Relaxed structures from a DFT study of interstitial H near the interface of amorphous Al2O3 on amorphous SiO2

They can include metastable forms and reference structures, such as a clean host or a free molecule. Learned potentials proposed many of the starting structures, and made any amorphous part.

A periodic cell (Al104HO296Si70, charge +1), relaxed in HSE06:
471
Lattice="11 11 0 -11 11 0 0 0 24.3453" pbc="T T T"
Al 2.183 8.838 0.037
Al -8.895 8.925 0.004
Al 2.502 2.884 0.104
Al -5.6 12.037 0.101
Al 2.467 13.775 0.056
O 0.968 2.041 0.285
O 3.06 6.189 0.328
Si 7.062 7.368 0.285
Si -3.944 7.465 0.28
O -7.061 8.908 0.288
O 4.007 9.021 0.297
O 0.926 12.962 0.264
Si -2.145 5.249 0.421
Si -2.147 16.16 0.428
O 3.073 17.104 0.405
O -6.894 13.171 0.469
Al -5.028 15.787 0.622
Al 5.964 15.829 0.601
O 2.134 10.544 0.677
O -8.802 10.598 0.68
Al -0.482 2.917 0.845
Al -0.508 13.843 0.809
Al 0.465 11.345 0.923
Al -10.477 11.41 0.891
O -3.373 4.418 1.16
O 6.044 6.5 1.244
O -4.993 6.561 1.19
Al -1.151 7.832 1.184
O -2.928 8.347 1.237
O 8.048 8.304 1.222
O -3.364 15.342 1.179
Al -1.181 18.774 1.194
O -1.324 1.441 1.253
O -1.329 12.383 1.282
O 1.841 8.106 1.622
Al -7.289 10.216 1.578
Al 3.666 10.327 1.562
O 4.957 11.548 1.649
O -1.438 17.039 1.629
O 1.775 19.127 1.579
O -1.485 6.116 1.651
O -5.861 11.239 1.722
O 2.778 14.224 1.746
O 2.607 3.574 1.766
Al 2.41 6.438 1.914
Al 2.386 17.501 1.915
O -5.575 15.064 2.107
O 5.439 15.101 2.099
Al -6.842 13.904 2.166
O -0.112 3.593 2.419
O -0.073 14.536 2.369
O -0.485 8.559 2.586
O -10.492 10.901 2.616
Al -2.447 12.245 2.614
Al 8.538 12.251 2.562
O -0.516 19.527 2.579
O 0.559 10.924 2.669
O 7.43 10.867 2.656
Al -3.566 9.107 2.836
Al 7.395 9.111 2.815
O -3.489 10.846 2.779
O 1.2 5.577 2.855
Al -5.573 6.831 2.93
Al 1.238 9.248 2.884
Al 4.106 14.411 2.867
O 1.275 16.477 2.851
Al 1.199 20.255 2.873
Al -3.826 4.151 2.988
Al -0.663 5.224 2.968
Al 5.415 6.787 2.957
O -5.163 8.488 2.968
O 5.811 8.462 2.97
O 7.14 13.306 3.047
Al -3.877 15.113 3.019
Al -0.667 16.147 2.971
O -3.875 13.268 3.081
Al 1.554 14.63 3.063
Al 1.522 3.721 3.165
O 3.662 6.514 3.229
O -7.972 9.926 3.161
O 3.064 9.972 3.161
Al 5.91 11.956 3.218
O 3.663 17.575 3.209
Al -5.063 11.874 3.258
O -6.593 12.98 3.64
O -2.231 4.462 3.679
O -2.228 15.406 3.675
O 1.631 2.037 3.917
O -4.68 5.616 3.923
O 4.521 13.053 3.862
O -4.652 16.598 3.944
Al 0.286 0.939 4.018
O -1.417 12.379 4.041
O 9.542 12.354 4.016
O 1.659 13.08 4.038
O -2.594 8.399 4.09
O 8.385 8.415 4.071
Al 0.311 11.94 4.073
O 3.022 15.102 4.155
O -0.783 6.287 4.345
Al -0.796 8.015 4.334
O -0.772 17.26 4.306
Al -0.818 18.996 4.318
O 2.746 4.106 4.423
O 0.986 8.579 4.513
O 0.968 19.555 4.491
O 5.569 10.836 4.616
Al -7.152 10.316 4.669
Al 3.895 10.256 4.678
O -5.455 10.84 4.671
Al 3.037 5.779 4.795
Al 3.048 16.819 4.751
Al -7.867 13.365 4.989
Al 3.173 13.234 5.095
Al -1.861 5.202 5.339
Al -1.853 16.193 5.332
Al -1.643 2.358 5.468
O -0.159 3.258 5.455
O -10.77 10.909 5.502
O 0.247 10.909 5.542
Al -1.636 13.366 5.492
O -0.16 14.29 5.464
O -7.446 8.82 5.596
O 3.566 8.783 5.602
O -8.027 11.546 5.6
O 3.004 11.479 5.646
O 4.407 5.725 5.838
Al -4.784 5.949 5.761
Al -3.108 8.219 5.798
Al 7.887 8.22 5.787
O 4.39 16.707 5.814
Al -4.775 16.938 5.769
O -2.665 3.664 6.039
O -3.006 6.395 5.985
Al 1.874 8.326 5.972
O -2.988 17.395 5.972
Al 1.867 19.342 5.951
O 1.987 6.592 6.135
O -3.027 10.039 6.109
O 7.966 10.04 6.096
O -2.645 14.676 6.069
O 1.987 17.585 6.085
O -4.903 7.736 6.156
O 6.116 7.727 6.17
O -1.162 8.353 6.191
Al -4.493 11.039 6.216
Al 6.498 11.036 6.194
O -1.17 19.344 6.167
Al -1.315 10.412 6.488
Al 9.68 10.423 6.461
Al -9.407 11.154 6.611
O -4.413 12.684 6.562
O 6.54 12.68 6.567
O -0.715 5.467 6.731
Al 1.601 11.122 6.659
O -7.486 13.977 6.682
O 3.456 14.022 6.665
O -0.701 16.488 6.718
O -1.535 12.22 6.801
O 9.444 12.219 6.785
Al 4.731 8.514 6.89
Al -6.272 8.554 6.876
Al -0.032 3.913 7.044
O -4.909 15.605 7.03
O 6.077 15.603 7.013
Al 7.086 14.175 7.147
Al -0.052 14.93 7.061
O 5.58 10.009 7.23
Al -3.904 14.181 7.165
Al 4.33 4.557 7.276
O -9.305 9.506 7.345
O -5.398 10.015 7.258
Al 4.323 15.572 7.277
O 1.702 9.483 7.374
Al -1.187 6.898 7.632
Al -1.194 17.912 7.613
O 1.259 1.459 7.717
O 1.535 4.231 7.69
O 1.275 12.458 7.731
O 1.519 15.245 7.698
Al 1.823 16.953 7.83
Al 1.832 5.94 7.86
O -0.868 10.466 8.218
O 10.125 10.464 8.193
Al -0.502 1.304 8.349
Al 2.511 2.813 8.256
O 3.536 5.871 8.34
Al 2.494 13.832 8.278
O 3.521 16.875 8.329
O -0.893 3.101 8.383
Al -0.496 12.307 8.368
O -0.889 14.106 8.4
O 0.459 17.97 8.449
O 0.451 6.949 8.473
O -2.237 8.115 8.526
O 4.008 8.748 8.52
O -7.001 8.752 8.506
O -2.248 19.118 8.505
O -2.302 5.693 8.745
O -2.289 16.696 8.745
O 7.334 14.301 8.945
O 4.235 14.599 8.946
Al -8.564 9.384 9.013
Al 2.444 9.371 9.037
Al -5.288 9.605 9
Al 5.705 9.614 8.983
O -3.654 14.3 8.961
O -6.751 14.611 8.973
Al 8.922 9.707 9.225
Al -2.041 4.044 9.345
Al -2.064 9.7 9.255
O -3.678 10.378 9.333
O 7.312 10.395 9.302
Al -3.26 6.998 9.415
Al -2.038 15.051 9.361
Al -3.259 18 9.408
O -4.784 7.912 9.617
O 6.222 7.922 9.615
O -5.942 11.11 9.718
O 5.049 11.114 9.712
Al -5.181 14.645 9.846
Al 5.806 14.645 9.83
O 1.927 2.72 9.944
O -8.572 10.86 9.96
O 2.425 10.858 9.969
O 1.917 13.728 9.958
Al 3.713 5.332 10.132
Al 3.693 16.349 10.136
O -0.172 1.02 10.179
O 1.756 5.446 10.168
O -0.168 12.027 10.196
O 1.747 16.455 10.173
Al 0.675 17.882 10.235
Al 0.675 6.866 10.254
O 1.895 8.197 10.306
O 1.893 19.21 10.295
O -5.388 16.289 10.39
O 5.588 16.287 10.376
Al -4.334 11.635 10.524
Al 6.66 11.641 10.508
O 9.498 9.864 10.834
Al -9.425 12.231 10.817
Al 1.578 12.234 10.832
O -1.236 4.154 10.885
O -1.483 9.868 10.862
O -2.71 12.22 10.916
O 8.285 12.222 10.901
O -1.235 15.159 10.9
O -3.232 6.732 11.141
O 4.006 6.864 11.116
Al -6.977 10.829 11.109
Al 4.025 10.828 11.112
O -5.083 13.402 11.113
O 5.905 13.407 11.1
O -3.224 17.741 11.135
O 3.995 17.874 11.112
Al -5.151 6.965 11.214
Al 5.859 6.97 11.216
O -0.695 7.247 11.182
Si -1.355 11.415 11.221
Si 9.638 11.409 11.199
O -0.69 18.252 11.17
Al 1.525 3.946 11.278
Al 1.511 14.957 11.287
Si 2.936 7.973 11.617
Si 2.925 18.985 11.614
O 3.329 4.146 11.68
O 3.318 15.157 11.678
O -7.319 9.323 11.866
O 3.689 9.316 11.86
O -5.2 10.916 11.945
O 5.8 10.923 11.937
O -7.925 11.972 12.066
O 3.073 11.968 12.075
Si -1.949 18.075 12.143
O 0.933 2.353 12.193
O -3.413 3.973 12.227
Si -1.956 7.061 12.152
O 0.938 13.364 12.205
O -3.41 14.973 12.249
Si -1.832 4.278 12.385
Si -1.832 15.291 12.399
O 0.914 4.948 12.596
Si -4.564 13.951 12.609
Si 6.429 13.96 12.594
O 0.905 15.954 12.607
O -0.828 11.631 12.73
O 10.166 11.614 12.708
O 2.001 7.367 12.76
O -5.001 7.761 12.773
O 6.014 7.765 12.778
O 1.99 18.375 12.757
O -1.743 5.738 13.045
O -1.744 16.755 13.046
O -2.424 19.245 13.143
O -2.438 8.226 13.155
Si -0.225 1.993 13.311
Si 3.709 4.019 13.277
Si -0.219 13.013 13.325
O -5.689 14.854 13.337
O 5.31 14.871 13.321
Si 3.707 15.032 13.274
O -1.272 3.186 13.401
O -1.266 14.205 13.419
Si -4.914 11.236 13.506
Si 6.09 11.244 13.497
O -4.144 12.677 13.515
O 6.85 12.69 13.503
Si 1.657 5.976 13.556
Si 1.647 16.986 13.561
Si -7.765 12.101 13.7
Si 3.24 12.108 13.707
Si -3.939 8.398 13.794
Si 7.078 8.41 13.79
O 3.085 5.306 14.034
O -7.89 13.685 13.995
O 3.12 13.694 13.997
O 3.078 16.316 14.033
O -4.117 10.002 14.117
O 6.892 10.014 14.108
O -6.353 11.498 14.187
O 4.653 11.5 14.185
O -8.871 11.203 14.441
O 2.139 11.22 14.465
O 0.14 1.713 14.849
O 0.709 6.415 14.759
O 0.696 17.419 14.765
O 0.16 12.748 14.863
O -4.021 7.704 15.25
O 7.016 7.726 15.252
Si -9.939 11.617 15.585
Si 1.051 11.625 15.593
O 0.228 10.358 16.104
O 0.27 21.347 16.142
Si 0.035 6.505 16.199
Si 0.002 17.499 16.198
O -1.145 5.415 16.415
O -1.183 16.412 16.412
O -0.605 7.969 16.451
O -0.63 18.968 16.451
Si -4.136 7.808 16.848
Si 6.883 7.832 16.849
O -9.169 12.309 16.797
O 1.794 12.27 16.85
Si -0.288 9.334 17.24
O 1.201 6.25 17.273
O -5.57 7.227 17.312
O 5.424 7.3 17.292
O -3.901 9.384 17.292
O 7.136 9.403 17.3
O 1.161 17.223 17.275
Si -0.276 20.317 17.258
O -3.162 6.705 17.513
O -3.186 17.698 17.527
O -2.84 12.156 17.574
O 8.202 12.168 17.572
O 1.768 3.717 17.717
Si -2.116 5.507 17.713
Si -2.151 16.487 17.716
O 1.671 14.686 17.755
O -2.755 4.001 17.911
O -2.8 14.983 17.91
O -7.76 8.256 17.965
O 3.234 8.326 17.955
O -1.541 9.954 18.022
Si -3.024 10.556 18.046
Si 1.903 2.178 18.129
O 9.488 9.963 18.051
Si 8.01 10.575 18.058
Si 1.87 13.158 18.167
Si 1.911 5.221 18.269
O 3.461 5.687 18.316
Si -6.763 7.034 18.346
Si 4.246 7.116 18.342
Si 1.867 16.199 18.276
O 3.432 16.617 18.285
O 0.756 9.043 18.424
O 0.753 19.957 18.433
Si 8.062 13.511 18.541
Si -2.966 13.493 18.553
O -7.662 12.927 18.833
O 3.332 12.954 18.836
O -1.212 6.067 18.945
Si -8.77 8.928 19.02
Si 2.224 8.975 19.023
O -1.246 17.017 18.958
O 0.796 1.639 19.21
O -4.434 13.26 19.231
O 6.573 13.287 19.176
O -8.341 10.433 19.309
O 0.819 12.592 19.292
O 2.676 10.464 19.381
O -3.682 10.735 19.526
O 7.334 10.773 19.532
O 1.14 5.231 19.702
O 1.13 16.253 19.726
O -1.9 2.42 19.808
O -1.888 13.417 19.791
O -6.291 7.155 19.909
O 4.731 7.282 19.897
Si -7.636 11.729 19.921
Si 3.394 11.772 19.933
Si -4.632 11.912 20.127
Si 6.401 11.969 20.117
Si -0.307 5.735 20.241
O -6.128 11.364 20.211
O 4.9 11.429 20.246
O 2.318 8.05 20.35
Si -0.331 16.733 20.257
O 2.331 19.024 20.362
Si 0.853 1.39 20.827
Si 0.889 12.364 20.908
O -1.271 4.71 21.022
Si -7.34 7.473 21.112
Si 3.664 7.537 21.1
O -1.241 15.682 21.064
Si -1.357 3.139 21.166
O -8.565 12.194 21.192
O 2.509 12.271 21.244
Si -1.385 14.112 21.176
O -0.071 17.866 21.343
O 0.005 0.156 21.421
O -0.004 6.827 21.358
O 0.154 2.667 21.511
O 0.181 11.076 21.554
O -4.328 12.263 21.646
O 6.707 12.396 21.616
O 0.101 13.592 21.575
O 3.436 6.249 22.02
O -6.721 8.675 22.001
O 4.225 8.752 22.023
O -1.099 8.957 22.1
O 3.395 17.213 22.07
O -1.139 20.005 22.112
O -2.329 2.831 22.412
O -2.418 13.818 22.377
Si -0.019 7.841 22.586
Si -0.861 10.445 22.638
Si 10.096 10.511 22.604
Si -0.055 18.884 22.572
O -2.236 11.253 22.751
O 8.694 11.263 22.842
Si -3.245 12.499 22.786
Si 7.76 12.568 22.801
O 1.467 8.396 22.918
H 3.631 12.564 22.87
O 1.447 19.416 22.88
O 2.556 4.052 23.222
Si -6.067 9.22 23.336
Si 5.025 9.164 23.331
O 5.507 10.654 23.343
O -5.925 10.788 23.337
O 2.426 15.062 23.295
Si 3.512 5.335 23.355
Si 3.453 16.289 23.397
O 6.281 8.173 23.529
O -4.679 8.424 23.609
O 4.978 15.726 23.587
O -5.948 15.838 23.562
O 3.83 12.753 23.807
O -3.074 6.293 23.888
O -3.041 17.215 23.903
O -0.556 7.31 24.015
O -0.562 18.359 24.012
O -0.301 10.28 24.149
O 6.906 12.869 24.148
O -0.193 21.389 24.052
O -1.071 4.232 24.234
O -4.034 12.7 24.179
O -1.082 15.155 24.206
Al 5.413 12.038 24.32

A periodic cell (Al104HO296Si70, net moment 1 μB), relaxed in HSE06:
471
Lattice="11 11 0 -11 11 0 0 0 24.3453" pbc="T T T"
Al 2.348 19.514 0.037
Al 2.48 2.939 0.139
Al 2.361 8.413 0.051
Al -5.652 12.037 0.113
Al 5.284 12.138 0.085
O 2.887 6.367 0.22
O 2.893 17.415 0.244
Si -3.909 7.44 0.265
Si 7.11 7.391 0.268
O 0.927 12.91 0.277
O 1.013 1.999 0.364
Si -2.167 5.172 0.442
O -6.85 8.79 0.351
O 4.154 8.776 0.352
Si -2.122 16.144 0.434
O -6.948 13.178 0.497
O 2.274 10.289 0.599
O -8.665 10.372 0.592
Al -5.016 15.808 0.607
Al 5.92 15.83 0.659
Al 0.76 11.199 0.772
Al -10.189 11.268 0.765
Al -0.541 13.777 0.841
Al -0.518 2.836 0.86
O -3.418 4.386 1.19
O 6.056 6.528 1.205
O -4.982 6.581 1.176
Al -1.174 7.778 1.225
O -1.59 12.496 1.211
O 9.445 12.536 1.205
O -3.366 15.347 1.165
Al -1.169 18.758 1.239
O -2.933 8.321 1.262
O 8.072 8.3 1.252
Al -7.212 10.091 1.602
Al 3.745 10.082 1.581
O -1.438 17.026 1.644
O -1.487 6.055 1.658
O 1.858 8.005 1.709
O -5.875 11.233 1.726
O 4.976 11.331 1.71
O 2.748 14.313 1.677
O 1.847 19.09 1.693
O 2.627 3.713 1.77
Al 2.396 17.445 1.95
Al 2.385 6.334 1.95
O -5.572 15.087 2.089
Al -6.849 13.944 2.181
Al 4.342 13.952 2.29
O 5.377 15.333 2.255
O -0.099 3.564 2.409
O -0.053 14.476 2.388
O -10.425 10.899 2.515
O 0.583 10.88 2.534
O -0.494 8.532 2.599
Al -2.509 12.253 2.611
Al 8.466 12.29 2.567
O -0.492 19.533 2.601
O 7.428 10.86 2.732
Al 7.398 9.105 2.832
O -3.535 10.836 2.805
O 1.242 16.449 2.773
O 1.176 5.548 2.942
Al -5.564 6.766 2.949
Al 5.433 6.77 2.937
Al -3.607 9.093 2.855
Al 1.241 9.205 2.878
Al 1.225 20.246 2.891
Al -0.688 5.172 2.995
O 5.809 8.45 2.976
O -5.202 8.455 2.986
Al -3.867 15.106 3.011
Al -0.634 16.101 2.959
Al -3.87 4.168 3.054
O -3.922 13.272 3.124
O 7.055 13.313 3.091
Al 1.6 14.612 3.075
Al 1.506 3.703 3.193
O 3.685 6.435 3.197
O -7.955 9.93 3.18
O 3.043 9.899 3.179
Al 5.892 11.883 3.245
O 3.669 17.503 3.224
Al -5.091 11.874 3.267
O -6.61 12.992 3.635
O -2.234 4.397 3.712
O -2.219 15.382 3.665
O 4.469 13.02 3.764
Al 0.283 0.917 3.932
O 1.638 2.014 3.888
O 1.659 12.994 3.938
O -4.637 16.594 3.932
O -4.573 5.685 4.001
Al 0.31 11.893 3.953
O -1.417 12.349 4.002
O 9.549 12.362 3.98
O -2.617 8.399 4.106
O 8.395 8.394 4.073
O -0.841 6.283 4.336
Al -0.812 8.011 4.338
O 2.806 15.072 4.341
O -0.755 17.235 4.293
Al -0.802 18.972 4.325
O 2.743 4.081 4.441
O 0.969 8.562 4.518
O 0.975 19.558 4.514
Al -7.15 10.309 4.689
Al 3.854 10.292 4.685
O 5.546 10.818 4.66
O -5.468 10.853 4.692
Al 3.036 5.759 4.791
Al 3.065 16.74 4.785
Al -7.867 13.349 4.991
Al 3.15 13.346 5.013
Al -1.838 16.176 5.317
Al -1.622 2.379 5.424
O -0.137 3.284 5.424
Al -1.872 5.206 5.361
O -10.774 10.91 5.449
Al -1.605 13.362 5.442
O -0.148 14.305 5.438
O 0.243 10.905 5.476
O -7.436 8.818 5.613
O 3.562 8.802 5.611
O -8.031 11.547 5.603
O 2.997 11.532 5.626
O 4.414 5.709 5.824
Al -4.76 5.961 5.813
Al -3.103 8.235 5.822
Al 7.896 8.208 5.785
O 4.425 16.696 5.835
Al -4.766 16.931 5.76
Al 1.873 8.334 5.968
O -2.638 14.654 6.048
O -2.982 17.38 5.96
Al 1.883 19.327 5.96
O -2.639 3.665 6.07
O -2.967 6.416 6.08
O 1.997 6.594 6.123
O 7.972 10.037 6.087
O -3.031 10.052 6.121
O 2.011 17.583 6.107
O -4.886 7.741 6.197
O 6.12 7.718 6.173
O -1.16 8.37 6.186
Al -4.499 11.045 6.231
Al 6.5 11.031 6.205
O -1.168 19.325 6.169
Al 9.68 10.441 6.43
Al -1.305 10.423 6.455
Al -9.427 11.151 6.585
Al 1.592 11.153 6.601
O -4.438 12.681 6.609
O 6.566 12.669 6.593
O -0.69 5.468 6.726
O 9.471 12.237 6.748
O -7.479 13.967 6.685
O 3.5 13.993 6.69
O -0.699 16.482 6.717
O -1.518 12.227 6.766
Al -6.27 8.548 6.891
Al 4.737 8.523 6.883
Al -0.023 3.91 7.028
Al -0.036 14.924 7.039
O -4.9 15.603 7.029
O 6.105 15.603 7.055
O 5.604 9.996 7.249
Al -3.889 14.18 7.158
Al 7.106 14.165 7.165
Al 4.337 4.552 7.269
O -9.312 9.511 7.341
O -5.407 10.017 7.267
Al 4.342 15.551 7.287
O 1.693 9.512 7.353
Al -1.209 6.893 7.609
Al -1.185 17.909 7.604
O 1.257 1.456 7.701
O 1.542 4.229 7.681
O 1.264 12.459 7.714
O 1.529 15.237 7.696
Al 1.827 5.942 7.838
Al 1.837 16.945 7.829
Al 2.514 2.81 8.245
O -0.878 10.476 8.196
O 10.116 10.477 8.169
Al -0.5 1.31 8.33
O 3.532 5.87 8.329
Al -0.497 12.309 8.342
Al 2.502 13.817 8.256
O 3.533 16.868 8.336
O -0.88 3.104 8.377
O -0.884 14.107 8.385
O 0.465 17.962 8.45
O 0.448 6.955 8.454
O -2.246 8.116 8.515
O -7.006 8.75 8.518
O 4.002 8.751 8.514
O -2.242 19.118 8.503
O -2.285 16.7 8.741
O -2.287 5.693 8.759
Al -8.572 9.385 9.009
Al 2.436 9.384 9.011
Al -5.293 9.605 9.004
Al 5.707 9.606 8.991
O -3.643 14.306 8.958
O 7.357 14.29 8.965
O -6.748 14.618 8.973
O 4.252 14.613 8.979
Al -2.07 9.706 9.23
Al 8.928 9.71 9.212
Al -2.024 4.044 9.345
O -3.683 10.382 9.331
O 7.317 10.387 9.318
Al -2.027 15.055 9.345
Al -3.258 6.998 9.414
Al -3.254 18.002 9.403
O -4.783 7.914 9.623
O 6.222 7.916 9.615
O -5.949 11.11 9.721
O 5.053 11.109 9.716
Al -5.173 14.65 9.835
Al 5.828 14.648 9.841
O 1.93 2.721 9.935
O 1.928 13.725 9.947
O -8.578 10.856 9.964
O 2.425 10.857 9.966
Al 3.712 5.33 10.117
Al 3.71 16.332 10.129
O -0.173 1.026 10.166
O 1.75 5.449 10.166
Al 0.673 6.874 10.231
O -0.171 12.028 10.18
O 1.753 16.449 10.179
Al 0.68 17.874 10.231
O 1.894 8.204 10.291
O 1.893 19.207 10.297
O -5.387 16.29 10.388
O 5.611 16.289 10.393
Al -4.338 11.638 10.518
Al 6.662 11.636 10.515
O -1.483 9.865 10.838
O 9.521 9.862 10.818
Al -9.426 12.234 10.807
Al 1.575 12.234 10.815
O -1.23 4.148 10.891
O -2.713 12.217 10.915
O 8.286 12.211 10.917
O -1.234 15.16 10.891
O -3.224 6.74 11.142
O 4.002 6.863 11.105
Al -6.983 10.823 11.108
Al 4.018 10.823 11.106
O -5.082 13.406 11.105
O 5.914 13.404 11.11
O -3.219 17.74 11.132
O 4.001 17.865 11.114
Al -5.146 6.966 11.217
Al 5.857 6.965 11.209
O -0.684 7.247 11.182
Si -1.355 11.411 11.201
Si 9.646 11.406 11.192
O -0.681 18.247 11.174
Al 1.521 3.952 11.27
Al 1.522 14.953 11.281
Si 2.93 7.973 11.603
Si 2.928 18.975 11.61
O 3.324 4.149 11.675
O 3.325 15.149 11.684
O -7.318 9.316 11.867
O 3.685 9.313 11.86
O -5.2 10.918 11.944
O 5.798 10.917 11.941
Si -1.947 7.065 12.147
O -7.922 11.972 12.065
O 3.075 11.967 12.07
Si -1.945 18.07 12.139
O 0.936 2.357 12.182
O -3.411 3.973 12.242
O 0.937 13.359 12.192
O -3.413 14.98 12.245
Si -1.83 4.28 12.387
Si -1.833 15.289 12.388
O 0.912 4.942 12.602
Si -4.567 13.957 12.601
Si 6.433 13.955 12.604
O 0.911 15.942 12.612
O -0.825 11.62 12.712
O 10.183 11.611 12.701
O 1.998 7.366 12.751
O -4.99 7.765 12.777
O 6.014 7.758 12.773
O 1.997 18.367 12.76
O -1.739 5.741 13.044
O -1.74 16.751 13.043
O -2.422 19.241 13.139
O -2.424 8.233 13.152
Si -0.22 1.996 13.301
Si 3.705 4.023 13.271
Si -0.223 13.004 13.307
O -5.693 14.86 13.33
O 5.311 14.861 13.335
Si 3.708 15.024 13.279
O -1.271 3.184 13.4
O -1.272 14.195 13.402
Si -4.91 11.242 13.501
Si 6.087 11.238 13.5
O -4.147 12.686 13.51
O 6.849 12.682 13.514
Si 1.651 5.978 13.553
Si 1.651 16.979 13.563
Si -7.76 12.103 13.696
Si 3.238 12.101 13.701
Si -3.925 8.407 13.79
Si 7.078 8.403 13.784
O 3.081 5.309 14.033
O -7.888 13.687 13.992
O 3.117 13.685 13.998
O 3.081 16.309 14.041
O -4.106 10.012 14.112
O 6.89 10.007 14.109
O -6.348 11.501 14.187
O 4.649 11.492 14.188
O -8.865 11.206 14.441
O 2.131 11.211 14.452
O 0.151 1.728 14.84
O 0.702 6.419 14.759
O 0.147 12.74 14.847
O 0.703 17.414 14.772
O 7.017 7.716 15.246
O -3.998 7.722 15.251
Si -9.929 11.637 15.582
Si 1.061 11.644 15.587
O 0.269 21.381 16.149
Si 0.014 6.531 16.193
O 0.253 10.392 16.154
Si 0.003 17.53 16.201
O -1.169 5.447 16.424
O -0.623 8.003 16.424
O -1.178 16.445 16.436
O -0.632 19.002 16.427
Si -4.14 7.835 16.846
Si 6.87 7.84 16.841
O -9.15 12.339 16.783
O 1.836 12.344 16.793
O 1.172 6.288 17.279
O -5.59 7.266 17.28
O 5.411 7.294 17.272
Si -0.303 9.347 17.251
O -3.913 9.412 17.291
O 7.108 9.416 17.278
O 1.153 17.288 17.295
Si -0.292 20.346 17.251
O -3.184 6.73 17.533
O -3.19 17.727 17.54
O -2.834 12.182 17.575
O 8.174 12.186 17.555
O 1.73 3.755 17.68
Si -2.138 5.527 17.727
O 1.664 14.75 17.719
Si -2.148 16.521 17.738
O -2.784 4.021 17.907
O -7.783 8.297 17.938
O 3.206 8.309 17.924
O -2.794 15.014 17.916
O -1.558 9.97 18.029
O 9.459 9.981 18.028
Si 7.979 10.592 18.038
Si 1.884 2.223 18.107
Si -3.037 10.585 18.05
Si 1.86 13.218 18.122
Si 1.879 5.247 18.265
O 3.437 5.692 18.314
Si -6.776 7.086 18.324
Si 4.23 7.116 18.322
Si 1.854 16.247 18.283
O 3.419 16.668 18.302
O 0.72 9.003 18.437
O 0.73 19.99 18.434
Si 8.027 13.525 18.532
Si -2.976 13.522 18.551
O -7.691 12.998 18.839
O 3.299 13.023 18.84
O -1.237 6.075 18.965
Si -8.783 8.981 18.996
Si 2.212 8.994 18.983
O -1.258 17.053 18.989
O 0.76 1.69 19.17
O -8.349 10.493 19.241
O 2.65 10.511 19.208
O 0.771 12.637 19.2
O -4.464 13.294 19.182
O 6.534 13.294 19.154
O -3.718 10.777 19.52
O 7.295 10.781 19.506
O 1.115 5.244 19.701
O 1.11 16.268 19.73
O -1.937 2.432 19.797
O -1.925 13.441 19.809
O -6.285 7.239 19.878
O 4.724 7.302 19.871
Si -7.667 11.778 19.903
Si 3.349 11.78 19.871
Si -4.662 11.966 20.11
Si 6.352 11.971 20.092
O -6.16 11.417 20.209
O 4.85 11.417 20.183
Si -0.332 5.738 20.264
Si -0.343 16.75 20.29
O 2.345 8.149 20.357
O 2.34 19.107 20.356
Si 0.796 1.4 20.781
Si 0.815 12.369 20.811
O -1.299 4.705 21.031
Si -7.336 7.52 21.087
Si 3.676 7.574 21.086
O -1.274 15.698 21.079
Si -1.411 3.133 21.175
O -8.624 12.206 21.164
O 2.418 12.188 21.176
Si -1.389 14.124 21.191
O -0.073 0.15 21.29
O -0.012 6.814 21.391
O -0.012 11.121 21.379
O -0.049 17.855 21.395
O 0.102 2.652 21.515
O 0.127 13.635 21.517
O -4.357 12.375 21.611
O 6.634 12.384 21.593
O 3.402 6.251 21.955
O 3.388 17.211 21.977
O -6.71 8.653 22.053
O 4.288 8.712 22.06
O -1.088 8.953 22.088
O -1.102 20.002 22.118
O -2.4 2.812 22.397
O -2.367 13.774 22.418
Si 10.067 10.54 22.538
Si -0.008 7.856 22.609
Si -0.937 10.475 22.564
Si -0.019 18.9 22.612
O -2.375 11.179 22.715
O 8.625 11.227 22.739
Si -3.288 12.501 22.79
Si 7.689 12.535 22.788
O 1.497 8.345 22.93
H 3.454 12.349 22.874
O 1.492 19.387 22.92
O 2.482 4.11 23.257
Si 3.434 5.395 23.321
Si -5.965 9.192 23.346
O -5.879 10.762 23.347
O 2.312 15.188 23.326
Si 5.08 9.17 23.367
O 5.337 10.707 23.436
Si 3.358 16.394 23.369
O 6.423 8.272 23.5
O -4.561 8.399 23.529
O -6.046 15.913 23.621
O 3.68 12.732 23.74
O 4.845 15.82 23.701
O -3.043 6.248 23.899
O -3.011 17.212 23.9
O -0.547 7.358 24.049
O -0.279 10.424 24.022
O -0.192 21.549 23.953
O -4.129 12.763 24.14
O 6.84 12.835 24.12
O -0.537 18.396 24.055
O -1.077 4.179 24.246
O -1.039 15.148 24.235
Al 2.401 13.828 24.341
